Relaxed structures from a DFT study of a vacancy of Al paired with O in place of N at the 180° domain wall on (21-30) in wurtzite AlN

They can include metastable forms and reference structures, such as a clean host or a free molecule. Learned potentials proposed many of the starting structures, and made any amorphous part.

The defect with the wall at one place (Al107N107O, charge -2), relaxed in r2SCAN+rVV10:
215
Lattice="9.9454 0 0 0 8.2116 0 -0.0002 2.931 27.5021" pbc="T T T"
N 2.639 0.244 0.372
N 7.611 0.244 0.372
Al 4.554 0.258 0.381
Al 9.525 0.258 0.381
N 0.15 1.991 0.713
Al 2.066 1.975 0.719
N 5.123 1.991 0.714
Al 7.038 1.975 0.719
N 2.632 5.531 1.394
Al 4.552 5.535 1.409
N 7.603 5.531 1.393
Al 9.524 5.536 1.406
N 0.162 7.285 1.707
Al 2.049 7.277 1.705
N 5.134 7.285 1.71
Al 7.021 7.278 1.705
N 2.644 2.595 2.386
Al 4.535 2.593 2.39
N 7.616 2.595 2.386
Al 9.508 2.594 2.388
N 0.157 4.348 2.721
N 5.13 4.347 2.727
Al 2.049 4.352 2.728
Al 7.021 4.352 2.728
N 2.637 7.872 3.395
Al 4.534 7.874 3.413
N 7.609 7.872 3.395
Al 9.506 7.875 3.41
N 0.15 1.421 3.734
N 5.123 1.42 3.738
Al 2.048 1.418 3.752
Al 7.021 1.418 3.752
N 2.637 4.936 4.415
Al 4.532 4.935 4.434
N 7.608 4.936 4.415
Al 9.505 4.938 4.425
N 0.149 6.698 4.744
Al 2.048 6.697 4.763
N 5.122 6.696 4.75
Al 7.021 6.698 4.764
N 2.636 2.004 5.43
Al 4.532 2.004 5.448
N 7.607 2.005 5.431
Al 9.507 2.006 5.444
N 0.149 3.765 5.752
Al 2.046 3.764 5.789
N 5.121 3.763 5.771
Al 7.018 3.764 5.788
N 2.635 7.284 6.44
N 7.606 7.284 6.442
Al 4.532 7.282 6.463
Al 9.506 7.285 6.458
N 0.147 0.83 6.775
Al 2.043 0.831 6.805
N 5.122 0.83 6.783
Al 7.021 0.832 6.807
N 2.637 4.348 7.463
Al 4.532 4.347 7.489
N 7.603 4.351 7.463
Al 9.504 4.351 7.465
N 0.148 6.107 7.777
Al 2.044 6.109 7.815
N 5.121 6.11 7.797
Al 7.016 6.111 7.816
N 2.634 1.414 8.476
Al 4.528 1.417 8.498
N 7.611 1.413 8.48
Al 9.514 1.421 8.504
N 0.143 3.185 8.771
N 5.128 3.17 8.818
Al 7.026 3.17 8.847
Al 2.033 3.171 8.852
N 2.643 6.702 9.484
Al 4.529 6.696 9.518
N 7.61 6.696 9.489
Al 9.507 6.682 9.505
N 0.147 8.42 9.801
N 5.133 8.451 9.825
Al 2.032 8.458 9.867
Al 7.025 8.454 9.864
N 2.655 3.756 10.512
Al 4.528 3.762 10.538
N 7.609 3.756 10.526
Al 9.516 3.75 10.543
N 0.147 5.51 10.798
Al 2.056 5.496 10.82
N 5.119 5.512 10.818
Al 7.037 5.502 10.83
N 7.587 9.048 11.526
N 2.648 9.063 11.504
Al 4.552 9.073 11.514
Al 9.531 9.086 11.513
N 0.161 2.54 11.697
Al 1.944 2.585 11.915
N 5.172 2.592 11.861
Al 7.06 2.58 11.905
Al 0.245 6.091 12.619
N 2.172 6.111 12.572
Al 5.229 6.11 12.619
N 7.134 6.068 12.6
Al 2.734 7.837 12.928
Al 7.743 7.802 12.94
N 4.659 7.85 12.931
N 9.639 7.85 12.905
N 2.654 3.132 13.529
Al 4.579 3.143 13.549
O 7.299 3.16 13.619
Al 2.682 4.938 13.921
Al 7.837 4.904 13.92
N 4.63 4.969 13.942
N 9.621 5.058 13.961
Al 0.252 8.442 14.606
N 2.157 8.41 14.612
Al 5.253 8.448 14.603
N 7.136 8.447 14.596
Al 7.835 1.978 14.936
N 4.636 1.947 14.991
Al 2.677 1.96 14.956
N 9.617 1.858 15.095
Al 0.259 5.481 15.601
N 2.168 5.5 15.646
Al 5.252 5.5 15.608
N 7.137 5.489 15.617
Al 7.758 7.257 15.938
N 9.638 7.238 16.008
Al 2.755 7.255 15.957
N 4.659 7.262 15.973
Al 0.26 2.563 16.621
Al 5.252 2.574 16.617
N 7.137 2.585 16.629
N 2.167 2.578 16.669
Al 2.757 4.33 16.969
N 4.654 4.332 16.988
Al 7.741 4.334 16.961
N 9.628 4.326 17.012
Al 0.27 7.869 17.646
Al 5.251 7.859 17.639
N 2.176 7.86 17.671
N 7.146 7.858 17.655
Al 2.762 9.619 17.99
N 4.661 9.617 18.01
Al 7.75 9.622 17.965
N 9.636 9.616 18.059
Al 0.275 4.927 18.663
N 2.176 4.928 18.689
Al 5.249 4.926 18.655
N 7.145 4.929 18.681
Al 2.762 6.688 19.002
N 4.661 6.686 19.022
Al 7.741 6.689 18.993
N 9.636 6.686 19.035
Al 0.28 10.211 19.699
N 2.18 10.21 19.712
Al 5.252 10.207 19.677
N 7.147 10.209 19.693
Al 2.765 3.757 20.02
N 4.662 3.756 20.038
Al 7.739 3.756 20.013
N 9.635 3.76 20.052
Al 0.277 7.279 20.701
N 2.177 7.278 20.719
Al 5.252 7.276 20.694
N 7.149 7.278 20.712
Al 2.767 9.036 21.041
Al 7.739 9.038 21.031
N 4.664 9.035 21.057
N 9.635 9.035 21.074
Al 0.277 4.347 21.72
N 2.176 4.346 21.734
Al 5.251 4.344 21.712
N 7.148 4.345 21.729
Al 2.764 6.105 22.055
N 4.662 6.104 22.069
Al 7.737 6.105 22.051
N 9.634 6.106 22.076
Al 0.276 9.624 22.744
Al 5.249 9.624 22.735
N 7.148 9.625 22.747
N 2.176 9.625 22.753
Al 2.764 3.174 23.071
N 4.661 3.174 23.085
Al 7.737 3.174 23.067
N 9.634 3.175 23.09
Al 5.248 6.692 23.749
Al 0.275 6.693 23.753
N 2.174 6.69 23.764
N 7.146 6.69 23.76
Al 2.764 8.448 24.09
Al 7.736 8.448 24.086
N 4.66 8.45 24.104
N 9.632 8.45 24.11
Al 0.275 3.76 24.776
N 2.167 3.764 24.775
Al 5.248 3.758 24.772
N 7.139 3.763 24.772
Al 2.762 5.517 25.113
N 4.653 5.516 25.113
Al 7.734 5.517 25.111
N 9.625 5.516 25.116
Al 0.275 9.045 25.798
N 2.163 9.038 25.792
Al 5.248 9.045 25.796
N 7.135 9.038 25.789
Al 2.745 10.787 26.093
N 4.665 10.792 26.106
Al 7.717 10.788 26.092
N 9.637 10.792 26.108
Al 0.258 6.136 26.783
N 2.173 6.12 26.787
Al 5.23 6.136 26.782
N 7.145 6.12 26.786
Al 2.744 7.853 27.121
N 4.658 7.867 27.128
Al 7.715 7.853 27.119
N 9.63 7.867 27.128

The defect with the wall at one place (Al107N107O, charge -2), relaxed in r2SCAN+rVV10:
215
Lattice="9.9454 0 0 0 8.2116 0 -0.0002 2.931 27.5021" pbc="T T T"
N 2.639 0.244 0.372
N 7.61 0.244 0.371
Al 4.554 0.258 0.382
Al 9.525 0.259 0.381
N 0.15 1.991 0.713
Al 2.066 1.975 0.719
N 5.123 1.991 0.714
Al 7.038 1.975 0.719
N 2.632 5.531 1.393
Al 4.552 5.535 1.409
N 7.603 5.531 1.392
Al 9.523 5.536 1.406
N 0.161 7.285 1.707
Al 2.048 7.278 1.704
N 5.133 7.285 1.71
Al 7.02 7.278 1.705
N 2.642 2.595 2.386
Al 4.533 2.594 2.39
N 7.615 2.595 2.386
Al 9.506 2.595 2.387
N 0.156 4.349 2.72
N 5.128 4.347 2.727
Al 2.048 4.353 2.727
Al 7.019 4.353 2.727
N 2.635 7.872 3.395
Al 4.531 7.874 3.413
N 7.607 7.872 3.395
Al 9.504 7.876 3.41
N 0.148 1.421 3.734
N 5.121 1.421 3.739
Al 2.046 1.419 3.751
Al 7.019 1.419 3.752
N 2.634 4.937 4.413
Al 4.529 4.937 4.433
N 7.604 4.938 4.413
Al 9.502 4.94 4.423
N 0.145 6.699 4.743
Al 2.045 6.698 4.763
N 5.119 6.697 4.751
Al 7.018 6.699 4.764
N 2.632 2.005 5.429
Al 4.529 2.005 5.448
N 7.604 2.006 5.431
Al 9.503 2.007 5.444
N 0.145 3.766 5.749
Al 2.042 3.765 5.787
N 5.117 3.764 5.77
Al 7.013 3.765 5.786
N 2.631 7.286 6.439
N 7.602 7.286 6.442
Al 4.527 7.285 6.464
Al 9.501 7.289 6.457
N 0.142 0.833 6.776
Al 2.038 0.833 6.805
N 5.117 0.832 6.785
Al 7.017 0.834 6.808
Al 4.525 4.348 7.487
N 2.632 4.35 7.46
N 7.597 4.352 7.46
Al 9.497 4.353 7.459
N 0.142 6.107 7.774
Al 2.039 6.11 7.815
N 5.116 6.11 7.796
Al 7.011 6.111 7.818
N 2.628 1.42 8.477
Al 4.524 1.418 8.503
N 7.605 1.418 8.482
Al 9.509 1.424 8.507
N 0.137 3.191 8.766
N 5.121 3.175 8.817
Al 7.018 3.176 8.845
Al 2.027 3.179 8.85
N 2.635 6.701 9.482
Al 4.526 6.698 9.513
N 7.595 6.691 9.49
Al 9.498 6.685 9.495
N 0.136 8.421 9.8
N 5.123 8.456 9.831
Al 2.027 8.46 9.858
Al 7.021 8.455 9.859
N 2.646 3.763 10.512
Al 4.527 3.756 10.539
N 7.595 3.761 10.524
Al 9.507 3.75 10.532
N 0.154 5.52 10.809
Al 2.035 5.508 10.846
N 5.118 5.519 10.846
Al 7.011 5.511 10.872
N 2.653 9.049 11.521
Al 4.53 9.047 11.549
N 7.6 9.034 11.544
Al 9.507 9.07 11.542
N 0.147 2.533 11.677
Al 1.93 2.592 11.901
N 5.162 2.582 11.864
Al 7.056 2.585 11.902
N 2.61 6.133 12.499
Al 4.524 6.13 12.54
N 7.618 6.079 12.519
Al 9.571 6.127 12.529
N 0.148 7.88 12.839
Al 2.043 7.868 12.843
Al 7.047 7.812 12.862
N 5.125 7.856 12.857
N 2.627 3.121 13.524
Al 4.555 3.152 13.545
O 7.327 3.15 13.616
Al 2.567 4.916 13.933
N 4.632 4.949 13.952
Al 7.897 4.86 13.955
N 9.727 5.041 13.96
Al 0.241 8.444 14.649
N 2.176 8.409 14.637
Al 5.234 8.456 14.641
N 7.145 8.45 14.625
Al 7.841 1.963 14.936
Al 2.675 1.952 14.955
N 4.626 1.954 14.988
N 9.621 1.867 15.099
Al 0.275 5.489 15.616
Al 5.267 5.491 15.581
N 7.16 5.481 15.606
N 2.17 5.506 15.667
Al 7.761 7.254 15.932
N 9.635 7.237 16.016
Al 2.77 7.252 15.955
N 4.667 7.251 15.975
Al 0.267 2.567 16.627
Al 5.256 2.577 16.615
N 7.142 2.582 16.628
N 2.173 2.581 16.67
Al 2.772 4.329 16.973
N 4.669 4.335 16.985
Al 7.746 4.329 16.966
N 9.632 4.328 17.017
Al 5.258 7.854 17.643
Al 0.278 7.868 17.654
N 2.184 7.858 17.673
N 7.153 7.852 17.656
Al 2.768 9.617 17.989
N 4.668 9.614 18.007
Al 7.754 9.618 17.964
N 9.641 9.615 18.06
Al 0.282 4.925 18.667
N 2.184 4.926 18.692
Al 5.256 4.925 18.655
N 7.151 4.928 18.682
Al 2.768 6.686 19.003
N 4.667 6.684 19.024
Al 7.747 6.687 18.994
N 9.642 6.684 19.038
Al 0.285 10.209 19.701
N 2.186 10.208 19.712
Al 5.258 10.205 19.675
N 7.152 10.207 19.692
Al 2.771 3.755 20.022
N 4.668 3.754 20.038
Al 7.744 3.753 20.014
N 9.64 3.758 20.054
Al 0.282 7.277 20.704
N 2.182 7.276 20.721
Al 5.257 7.274 20.695
N 7.154 7.276 20.713
Al 2.771 9.035 21.042
Al 7.743 9.037 21.032
N 4.669 9.034 21.057
N 9.64 9.034 21.075
Al 0.282 4.346 21.722
N 2.181 4.345 21.735
Al 5.255 4.342 21.712
N 7.152 4.344 21.729
Al 2.768 6.103 22.057
N 4.667 6.102 22.07
Al 7.741 6.103 22.052
N 9.638 6.104 22.078
Al 0.28 9.623 22.745
Al 5.253 9.623 22.735
N 7.151 9.624 22.746
N 2.18 9.624 22.753
Al 2.768 3.172 23.072
N 4.665 3.172 23.085
Al 7.74 3.172 23.068
N 9.637 3.173 23.091
Al 5.252 6.691 23.749
Al 0.278 6.692 23.754
N 2.177 6.689 23.764
N 7.149 6.689 23.76
Al 2.766 8.447 24.09
N 4.663 8.449 24.104
Al 7.738 8.447 24.086
N 9.635 8.449 24.11
Al 0.277 3.759 24.777
N 2.169 3.763 24.775
Al 5.25 3.758 24.773
N 7.142 3.763 24.772
Al 2.764 5.516 25.114
N 4.655 5.515 25.114
Al 7.736 5.516 25.112
N 9.627 5.515 25.116
Al 0.277 9.045 25.799
N 2.164 9.037 25.792
Al 5.249 9.044 25.796
N 7.136 9.037 25.789
Al 2.746 10.787 26.094
N 4.667 10.791 26.107
Al 7.718 10.787 26.092
N 9.638 10.791 26.108
Al 0.259 6.136 26.783
N 2.174 6.12 26.787
Al 5.231 6.135 26.782
N 7.146 6.12 26.786
Al 2.744 7.852 27.121
N 4.659 7.867 27.128
Al 7.715 7.853 27.119
N 9.63 7.866 27.128

The defect with the wall at one place (Al107N107O, charge -2), relaxed in r2SCAN+rVV10:
215
Lattice="9.9454 0 0 0 8.2116 0 -0.0002 2.931 27.5021" pbc="T T T"
N 2.644 0.244 0.375
N 7.615 0.244 0.374
Al 4.559 0.258 0.383
Al 9.53 0.258 0.383
N 0.156 1.991 0.714
Al 2.071 1.975 0.721
N 5.128 1.991 0.715
Al 7.043 1.975 0.72
N 2.637 5.53 1.395
Al 4.557 5.534 1.41
N 7.608 5.53 1.394
Al 9.529 5.535 1.408
N 0.167 7.284 1.709
Al 2.054 7.277 1.707
N 5.139 7.284 1.712
Al 7.026 7.277 1.706
N 2.649 2.593 2.388
Al 4.539 2.592 2.392
N 7.621 2.594 2.388
Al 9.512 2.593 2.389
N 0.162 4.347 2.722
N 5.134 4.346 2.728
Al 2.054 4.351 2.729
Al 7.026 4.351 2.728
N 2.642 7.869 3.398
Al 4.538 7.872 3.416
N 7.614 7.87 3.398
Al 9.511 7.873 3.413
N 0.155 1.419 3.736
N 5.128 1.419 3.74
Al 2.053 1.416 3.754
Al 7.026 1.416 3.753
N 2.641 4.934 4.416
Al 4.537 4.934 4.435
N 7.612 4.934 4.415
Al 9.51 4.936 4.426
N 0.153 6.696 4.747
Al 2.053 6.694 4.767
N 5.127 6.694 4.753
Al 7.026 6.696 4.766
N 2.64 2.001 5.433
N 7.612 2.002 5.432
Al 9.512 2.002 5.446
Al 4.537 2.001 5.45
N 0.153 3.762 5.751
Al 2.05 3.761 5.789
N 5.125 3.76 5.771
Al 7.022 3.761 5.787
N 2.64 7.279 6.446
N 7.611 7.281 6.445
Al 4.536 7.279 6.468
Al 9.511 7.283 6.463
N 0.152 0.828 6.778
Al 2.048 0.828 6.809
N 5.127 0.827 6.787
Al 7.026 0.829 6.808
N 2.642 4.344 7.463
Al 4.535 4.343 7.488
N 7.607 4.348 7.461
Al 9.508 4.348 7.464
N 0.153 6.1 7.781
Al 2.049 6.103 7.823
N 5.125 6.104 7.801
Al 7.021 6.105 7.819
N 2.638 1.411 8.482
Al 4.535 1.411 8.505
N 7.616 1.412 8.481
Al 9.52 1.416 8.51
N 0.145 3.184 8.771
N 5.135 3.168 8.815
Al 7.032 3.171 8.844
Al 2.036 3.171 8.851
N 2.644 6.69 9.494
Al 4.535 6.689 9.522
N 7.609 6.685 9.491
Al 9.515 6.673 9.508
N 0.148 8.413 9.8
N 5.135 8.447 9.832
Al 7.031 8.448 9.853
Al 2.036 8.451 9.863
Al 4.54 3.748 10.535
Al 9.526 3.74 10.545
N 2.661 3.753 10.507
N 7.608 3.756 10.526
N 0.16 5.512 10.832
Al 2.052 5.498 10.865
N 5.128 5.512 10.852
Al 7.02 5.509 10.86
N 2.664 9.021 11.533
N 7.615 9.028 11.534
Al 9.528 9.057 11.544
Al 4.539 9.031 11.555
N 0.187 2.516 11.677
Al 1.972 2.571 11.893
N 5.16 2.571 11.864
Al 7.058 2.567 11.885
N 2.651 6.074 12.55
N 7.621 6.084 12.529
Al 4.532 6.089 12.578
Al 9.524 6.08 12.575
N 0.142 7.853 12.837
Al 2.049 7.824 12.85
N 5.13 7.839 12.861
Al 7.052 7.833 12.86
N 2.657 3.189 13.522
Al 4.551 3.202 13.541
O 7.369 3.13 13.582
Al 1.921 4.865 13.858
N 5.189 4.917 13.874
Al 7.142 4.9 13.889
N 0.091 5.041 13.929
Al 0.251 8.447 14.636
N 2.181 8.422 14.625
Al 5.234 8.477 14.631
N 7.149 8.475 14.622
Al 2.68 1.973 14.944
Al 7.873 1.991 14.921
N 4.623 1.976 14.974
N 9.648 1.873 15.093
Al 5.245 5.521 15.637
Al 0.238 5.514 15.651
N 2.187 5.501 15.664
N 7.166 5.527 15.663
Al 2.758 7.245 15.935
Al 7.758 7.289 15.941
N 4.658 7.271 15.968
N 9.625 7.257 16.015
Al 0.275 2.574 16.627
Al 5.258 2.584 16.606
N 7.146 2.599 16.614
N 2.176 2.586 16.666
Al 2.766 4.337 16.962
N 4.665 4.339 16.989
Al 7.753 4.341 16.97
N 9.63 4.332 17.028
Al 5.254 7.869 17.643
Al 0.28 7.881 17.653
N 2.183 7.864 17.665
N 7.147 7.873 17.662
Al 2.768 9.623 17.983
N 4.669 9.627 18.002
Al 7.753 9.636 17.962
N 9.64 9.627 18.058
Al 0.286 4.933 18.674
N 2.185 4.931 18.693
Al 5.256 4.931 18.661
N 7.15 4.936 18.687
Al 2.766 6.692 18.997
N 4.667 6.692 19.02
Al 7.746 6.698 18.994
N 9.642 6.694 19.035
Al 0.286 10.216 19.701
N 2.187 10.213 19.709
Al 5.258 10.213 19.674
N 7.152 10.217 19.692
Al 2.771 3.76 20.022
N 4.668 3.76 20.04
Al 7.745 3.763 20.018
N 9.641 3.765 20.057
Al 0.283 7.284 20.703
N 2.183 7.281 20.719
Al 5.257 7.28 20.694
N 7.154 7.283 20.713
Al 2.772 9.04 21.04
Al 7.744 9.044 21.03
N 4.67 9.04 21.055
N 9.64 9.04 21.074
N 2.182 4.349 21.737
Al 5.257 4.347 21.715
N 7.153 4.35 21.732
Al 0.284 4.351 21.725
Al 2.77 6.108 22.055
N 4.668 6.108 22.069
Al 7.742 6.11 22.052
N 9.64 6.11 22.077
Al 0.282 9.628 22.745
Al 5.255 9.627 22.734
N 7.153 9.628 22.747
N 2.182 9.627 22.753
Al 2.77 3.176 23.072
N 4.667 3.176 23.086
Al 7.742 3.177 23.07
N 9.639 3.178 23.093
Al 5.254 6.694 23.749
Al 0.281 6.696 23.755
N 2.179 6.692 23.764
N 7.151 6.693 23.762
Al 2.769 8.45 24.09
N 4.666 8.453 24.103
Al 7.741 8.451 24.087
N 9.637 8.453 24.11
Al 0.28 3.761 24.778
N 2.172 3.765 24.777
Al 5.253 3.76 24.774
N 7.145 3.765 24.775
Al 2.767 5.519 25.114
N 4.658 5.518 25.114
Al 7.74 5.519 25.112
N 9.631 5.518 25.117
Al 0.28 9.047 25.8
N 2.168 9.039 25.793
Al 5.253 9.046 25.796
N 7.14 9.039 25.79
Al 2.75 10.789 26.095
N 4.67 10.793 26.108
Al 7.722 10.789 26.094
N 9.643 10.793 26.11
Al 0.263 6.137 26.785
N 2.179 6.121 26.789
Al 5.235 6.136 26.783
N 7.15 6.121 26.787
Al 2.749 7.854 27.122
N 4.663 7.868 27.128
Al 7.72 7.854 27.12
N 9.635 7.867 27.129

The defect with the wall at one place (Al107N107O, charge -2), relaxed in r2SCAN+rVV10:
215
Lattice="9.9454 0 0 0 8.2116 0 -0.0002 2.931 27.5021" pbc="T T T"
N 2.644 0.244 0.374
N 7.616 0.245 0.374
Al 4.558 0.258 0.383
Al 9.53 0.259 0.383
N 0.156 1.991 0.714
Al 2.071 1.975 0.721
N 5.128 1.991 0.715
Al 7.043 1.976 0.72
N 2.638 5.531 1.395
Al 4.558 5.534 1.41
N 7.609 5.531 1.394
Al 9.53 5.535 1.407
N 0.167 7.285 1.708
Al 2.054 7.277 1.706
N 5.14 7.284 1.71
Al 7.027 7.277 1.706
N 2.65 2.594 2.388
Al 4.54 2.592 2.391
N 7.622 2.594 2.387
Al 9.514 2.593 2.389
N 0.164 4.347 2.721
N 5.136 4.346 2.727
Al 2.055 4.351 2.729
Al 7.027 4.351 2.728
N 2.644 7.87 3.397
Al 4.54 7.872 3.414
N 7.616 7.87 3.396
Al 9.513 7.874 3.412
N 0.158 1.419 3.734
N 5.13 1.419 3.739
Al 2.055 1.416 3.753
Al 7.028 1.417 3.752
N 2.644 4.934 4.415
Al 4.54 4.934 4.433
N 7.615 4.935 4.413
Al 9.513 4.937 4.424
N 0.157 6.696 4.745
Al 2.055 6.695 4.766
N 5.13 6.694 4.751
Al 7.029 6.696 4.764
N 2.644 2.001 5.431
Al 4.541 2.001 5.449
N 7.616 2.003 5.43
Al 9.515 2.003 5.445
N 0.158 3.762 5.749
Al 2.054 3.761 5.787
N 5.129 3.76 5.768
Al 7.026 3.762 5.783
N 2.644 7.281 6.443
N 7.616 7.282 6.441
Al 4.54 7.28 6.465
Al 9.515 7.284 6.46
N 0.157 0.829 6.776
Al 2.052 0.828 6.808
N 5.131 0.827 6.784
Al 7.03 0.83 6.806
N 2.647 4.344 7.46
Al 4.54 4.343 7.485
N 7.613 4.348 7.455
Al 9.513 4.348 7.46
N 0.158 6.101 7.777
Al 2.054 6.103 7.819
N 5.13 6.104 7.796
Al 7.026 6.106 7.814
N 2.644 1.413 8.481
Al 4.54 1.412 8.503
N 7.622 1.413 8.478
Al 9.527 1.418 8.507
N 0.152 3.186 8.768
Al 2.042 3.173 8.85
N 5.141 3.168 8.813
Al 7.039 3.172 8.838
N 2.65 6.691 9.489
Al 4.541 6.689 9.515
N 7.616 6.685 9.484
Al 9.52 6.673 9.502
N 0.153 8.412 9.798
N 5.143 8.445 9.827
Al 2.042 8.45 9.863
Al 7.04 8.447 9.852
Al 9.537 3.741 10.543
N 2.672 3.761 10.506
Al 4.55 3.75 10.534
N 7.617 3.759 10.517
N 0.167 5.516 10.827
N 5.137 5.516 10.845
Al 2.059 5.506 10.865
Al 7.029 5.513 10.854
N 2.671 9.014 11.53
Al 4.548 9.031 11.542
N 7.616 9.025 11.534
Al 9.537 9.06 11.537
N 0.212 2.514 11.664
Al 1.999 2.57 11.879
N 5.155 2.573 11.864
Al 7.061 2.57 11.868
N 2.655 6.082 12.548
N 7.623 6.092 12.522
Al 4.539 6.082 12.569
Al 9.532 6.08 12.567
Al 2.046 7.841 12.892
N 5.144 7.844 12.88
Al 7.032 7.838 12.886
N 0.163 7.863 12.856
O 7.423 3.148 13.549
N 2.657 3.157 13.562
Al 4.539 3.171 13.577
Al 1.937 4.874 13.853
N 5.18 4.908 13.864
Al 7.144 4.902 13.872
N 0.105 5.043 13.917
N 7.606 8.435 14.55
N 2.656 8.468 14.55
Al 4.559 8.487 14.548
Al 9.543 8.469 14.551
Al 1.946 1.982 14.861
N 5.183 1.986 14.892
Al 7.134 1.973 14.892
N 0.124 1.876 15.046
Al 0.237 5.516 15.64
Al 5.237 5.519 15.626
N 2.179 5.508 15.661
N 7.153 5.496 15.659
Al 2.734 7.24 15.962
Al 7.729 7.235 15.984
N 9.608 7.238 16.031
N 4.665 7.254 15.986
Al 0.25 2.58 16.678
N 2.193 2.605 16.684
Al 5.239 2.59 16.651
N 7.163 2.593 16.678
Al 2.765 4.337 16.956
N 4.662 4.343 16.988
Al 7.759 4.333 16.977
N 9.626 4.339 17.031
Al 0.276 7.884 17.638
Al 5.246 7.865 17.639
N 2.171 7.873 17.666
N 7.133 7.866 17.672
Al 2.76 9.634 17.971
N 4.66 9.62 18.008
Al 7.745 9.621 17.991
N 9.622 9.619 18.066
Al 0.285 4.941 18.676
N 2.182 4.939 18.693
Al 5.25 4.936 18.662
N 7.145 4.936 18.691
Al 2.76 6.697 19
N 4.659 6.695 19.024
Al 7.743 6.694 19.005
N 9.638 6.7 19.037
Al 0.283 10.215 19.706
N 2.181 10.212 19.71
Al 5.249 10.211 19.682
N 7.143 10.213 19.708
Al 2.764 3.762 20.018
N 4.663 3.76 20.038
Al 7.739 3.761 20.021
N 9.637 3.765 20.056
Al 0.279 7.285 20.704
N 2.177 7.284 20.721
Al 5.251 7.281 20.697
N 7.149 7.283 20.719
Al 2.766 9.042 21.041
Al 7.739 9.042 21.042
N 4.664 9.039 21.059
N 9.635 9.041 21.078
N 2.178 4.349 21.736
Al 5.251 4.347 21.715
N 7.149 4.349 21.735
Al 0.28 4.351 21.725
Al 2.765 6.109 22.055
N 4.663 6.107 22.071
Al 7.739 6.108 22.056
N 9.636 6.11 22.078
Al 0.279 9.628 22.748
Al 5.25 9.627 22.738
N 2.178 9.628 22.755
N 7.148 9.628 22.754
Al 2.766 3.177 23.072
N 4.663 3.177 23.087
Al 7.739 3.177 23.072
N 9.635 3.178 23.093
Al 0.278 6.696 23.755
N 2.176 6.692 23.765
Al 5.25 6.694 23.751
N 7.148 6.692 23.764
Al 2.766 8.45 24.091
N 4.663 8.452 24.105
Al 7.738 8.451 24.091
N 9.635 8.453 24.112
Al 0.278 3.762 24.779
N 2.17 3.765 24.777
Al 5.25 3.76 24.774
N 7.142 3.766 24.776
Al 2.765 5.519 25.114
N 4.656 5.518 25.115
Al 7.738 5.519 25.114
N 9.629 5.518 25.118
Al 0.279 9.047 25.801
N 2.166 9.039 25.794
Al 5.251 9.046 25.797
N 7.138 9.039 25.793
Al 2.748 10.789 26.095
N 4.668 10.793 26.107
Al 7.721 10.789 26.095
N 9.641 10.793 26.109
Al 0.262 6.137 26.785
N 2.178 6.121 26.789
Al 5.234 6.136 26.784
N 7.149 6.121 26.788
Al 2.748 7.854 27.122
N 4.662 7.867 27.129
Al 7.719 7.854 27.121
N 9.634 7.867 27.129
